Relaxed surfaces of PbCd15Mg8Zn8O32 (C2/m)

Miller indices refer to the conventional cell with roughly a = 12.7 Å, b = 12.7 Å, c = 9.0 Å, beta = 90.0°. A slab's termination, or an adsorbate's site, needn't be the most stable one. Unless it was free, the lattice is the bulk crystal's, which may come from another functional.

A (110) slab (30 Cd, 16 Mg, 64 O, 2 Pb and 16 Zn atoms), relaxed in r2SCAN with the first 64 atoms held:
128
Lattice="8.9965 0 0 0.007 9.0108 0 0 0 30.3518" pbc="T T F"
O 0.118 8.946 11.599
O 6.681 2.343 11.718
O 4.605 4.436 11.699
O 2.181 6.853 11.717
Cd 6.746 -0.001 11.785
Cd 0.014 2.265 11.783
Zn 4.513 2.256 11.792
Cd 2.267 4.504 11.794
Mg 6.758 4.502 11.794
Zn 0.019 6.721 11.768
Cd 4.516 6.755 11.795
Mg 2.299 9.009 11.766
O 4.423 0.069 11.868
O 2.341 2.155 11.882
O 8.917 4.573 11.87
O 6.852 6.669 11.886
O 2.448 0.063 13.947
Pb 0 0 14.046
Mg 4.498 0 14.046
O 4.415 2.179 13.96
Zn 2.28 2.288 14.044
Cd 6.734 2.267 14.048
Mg 0.004 4.505 14.046
Cd 4.502 4.505 14.046
O 6.824 4.574 13.953
O 8.92 6.557 13.965
Cd 2.269 6.744 14.045
Zn 6.723 6.723 14.049
O 0.083 2.454 14.128
O 2.18 4.436 14.14
O 4.588 6.832 14.133
O 6.556 8.948 14.145
O 2.152 2.342 16.206
O 0.087 4.438 16.223
O 6.662 6.856 16.211
O 4.581 8.941 16.225
Cd 2.25 0.001 16.307
Mg 6.705 0.002 16.327
Cd 4.488 2.255 16.298
Zn 8.985 2.289 16.325
Mg 2.246 4.509 16.299
Cd 6.736 4.507 16.299
Cd 8.989 6.746 16.31
Zn 4.49 6.755 16.301
O 6.823 2.158 16.376
O 4.398 4.575 16.394
O 2.322 6.667 16.374
O 8.886 0.065 16.494
Cd 4.477 0.004 18.545
Mg 8.975 0.004 18.545
O 6.797 0.075 18.458
O 8.891 2.182 18.46
Cd 2.231 2.257 18.543
Zn 6.722 2.261 18.547
Mg 4.48 4.509 18.545
Cd 8.978 4.509 18.545
O 2.33 4.576 18.452
O 4.399 6.659 18.461
Zn 2.238 6.757 18.542
Cd 6.729 6.761 18.546
O 4.562 2.359 18.628
O 6.63 4.442 18.637
O 0.07 6.835 18.63
O 2.164 8.943 18.631
Cd 2.303 0.004 7.241
O 4.627 0.145 7.235
Cd 4.543 2.312 7.226
O 2.007 2.352 7.246
O 0.131 4.64 7.238
Cd 0.05 6.811 7.219
O 6.504 6.853 7.248
Cd 6.798 4.511 7.252
Mg 6.748 0.037 7.424
Zn 8.997 2.147 7.43
O 6.975 2.209 7.352
Mg 2.256 4.539 7.433
O 4.415 4.482 7.398
Zn 4.501 6.635 7.44
O 2.483 6.708 7.354
O 8.918 8.986 7.385
Cd 4.512 0.012 9.536
O 6.857 0.08 9.466
O 8.927 2.149 9.493
Cd 2.284 2.24 9.538
Zn 6.757 2.278 9.547
Cd 0.01 4.513 9.538
O 2.368 4.582 9.48
O 4.434 6.641 9.51
Cd 6.786 6.748 9.541
Zn 2.265 6.781 9.544
Mg 0.042 8.977 9.54
O 4.607 2.354 9.634
O 6.672 4.432 9.632
Mg 4.535 4.471 9.573
O 0.114 6.845 9.613
O 2.197 8.933 9.608
O 6.642 2.354 20.688
O 4.571 4.437 20.697
Mg 6.717 4.467 20.738
O 2.149 6.865 20.692
Cd 6.747 0.009 20.799
O 4.398 0.085 20.839
O 2.318 2.134 20.813
Cd 8.96 2.233 20.812
Zn 4.486 2.282 20.761
Cd 2.239 4.524 20.768
O 8.885 4.583 20.836
O 6.817 6.642 20.812
Cd 4.472 6.755 20.78
Zn 8.992 6.782 20.803
Mg 2.224 8.983 20.791
O 0.078 8.932 20.886
Mg 4.496 0.05 22.884
Zn 2.263 2.18 22.873
Mg 0.024 4.539 22.881
O 6.824 4.473 22.913
Zn 6.741 6.55 22.866
O 2.431 8.974 22.924
O 4.257 2.236 22.96
O 8.743 6.637 22.955
O 6.561 0.207 23.081
Cd 6.652 2.346 23.074
O 0.291 2.454 23.065
Cd 4.441 4.52 23.068
O 2.148 4.684 23.072
Cd 2.27 6.825 23.077
O 4.78 6.848 23.076
Pb 8.92 8.989 23.52

A (001) slab (30 Cd, 16 Mg, 64 O, 2 Pb and 16 Zn atoms), relaxed in r2SCAN with the first 64 atoms held:
128
Lattice="8.9965 0 0 -0.0431 8.9964 0 0 0 30.3563" pbc="T T F"
O 8.87 8.913 11.61
O 2.315 2.326 11.719
O 4.392 4.413 11.709
O 6.802 6.835 11.724
Zn 6.716 0.001 11.777
Zn 4.483 2.253 11.807
Cd 8.982 2.262 11.798
Zn 2.231 4.494 11.807
Cd 6.722 4.498 11.811
Zn -0.032 6.716 11.777
Cd 4.466 6.744 11.811
Cd 2.219 8.993 11.798
O 4.581 0.085 11.885
O 6.655 2.162 11.908
O 0.063 4.582 11.885
O 2.13 6.666 11.908
O 6.549 0.099 14.001
O 4.574 2.179 13.993
O 2.157 4.584 13.993
O 0.068 6.549 14.001
Pb 0 0 14.064
Mg 4.498 0 14.064
Cd 2.25 2.261 14.064
Mg 6.705 2.281 14.064
O 8.886 2.447 14.128
O 6.797 4.412 14.136
Mg -0.022 4.498 14.064
Cd 4.477 4.498 14.064
Mg 2.248 6.716 14.064
Cd 6.703 6.735 14.065
O 4.379 6.818 14.136
O 2.405 8.897 14.128
O 6.823 2.331 16.221
O 8.891 4.415 16.243
O 2.298 6.834 16.221
O 4.372 8.912 16.243
Cd 6.734 0.003 16.331
Cd 4.488 2.253 16.318
Cd 2.231 4.498 16.318
Zn 6.722 4.503 16.322
Cd -0.029 6.734 16.331
Zn 4.47 6.744 16.322
Zn 2.28 -0.001 16.352
O 2.152 2.162 16.405
Zn -0.012 2.28 16.352
O 4.562 4.583 16.42
O 6.638 6.67 16.41
O 0.083 0.084 16.519
O 2.18 0.097 18.501
O 0.087 2.18 18.501
O 6.63 4.594 18.503
O 4.562 6.652 18.503
Mg 0.004 0.004 18.57
Cd 4.502 0.004 18.57
Mg 2.246 2.256 18.571
Cd 6.736 2.256 18.57
O 4.398 2.351 18.637
O 2.33 4.409 18.637
Cd -0.018 4.502 18.57
Mg 4.48 4.502 18.57
Cd 2.224 6.747 18.57
Mg 6.715 6.747 18.568
O 8.874 6.823 18.639
O 6.781 8.906 18.639
Cd 4.454 2.239 7.236
Cd 2.218 4.465 7.236
Cd 8.929 6.73 7.227
Cd 6.687 8.961 7.227
O 6.674 2.188 7.255
O 8.731 4.257 7.261
O 2.156 6.684 7.255
O 4.215 8.751 7.261
Zn 2.209 0.009 7.441
O 0.14 0.141 7.386
Zn -0.002 2.209 7.441
O 2.225 2.235 7.405
Zn 6.681 4.51 7.45
O 4.616 4.638 7.4
Zn 4.478 6.702 7.45
O 6.695 6.728 7.404
Cd 4.503 0.01 9.547
O 2.149 0.098 9.506
O 0.088 2.15 9.506
Cd -0.012 4.503 9.547
O 6.617 4.596 9.523
O 4.564 6.639 9.523
Mg 8.939 8.982 9.537
Cd 6.714 2.228 9.563
Mg 2.261 2.272 9.571
O 4.388 2.343 9.623
O 2.322 4.399 9.623
Mg 4.461 4.482 9.568
Cd 2.196 6.725 9.563
Mg 6.737 6.769 9.57
O 8.862 6.827 9.603
O 6.784 8.895 9.603
O 2.329 2.34 20.721
O 4.396 4.418 20.724
O 6.802 6.835 20.722
O 8.869 8.912 20.743
Cd 2.209 0.013 20.828
Cd 0.003 2.209 20.828
Zn 4.472 2.265 20.788
Zn 2.243 4.483 20.788
Cd 6.727 4.512 20.794
Cd 4.479 6.749 20.794
Zn 8.95 6.804 20.824
Zn 6.761 8.982 20.824
O 4.578 0.097 20.874
O 6.65 2.164 20.87
O 0.075 4.578 20.874
O 2.132 6.66 20.87
Mg 4.524 0.03 22.905
Mg 6.694 2.252 22.892
Mg 0.009 4.525 22.905
Mg 2.22 6.705 22.892
O 6.66 0.088 22.997
O 4.578 2.177 23.001
O 2.155 4.589 23.001
O 0.056 6.661 22.997
Cd 2.279 2.29 23.062
O 8.899 2.367 23.108
O 6.821 4.408 23.093
Cd 4.474 4.496 23.084
Cd 6.712 6.744 23.056
O 4.375 6.842 23.093
O 2.325 8.911 23.108
Pb 8.949 8.992 23.756
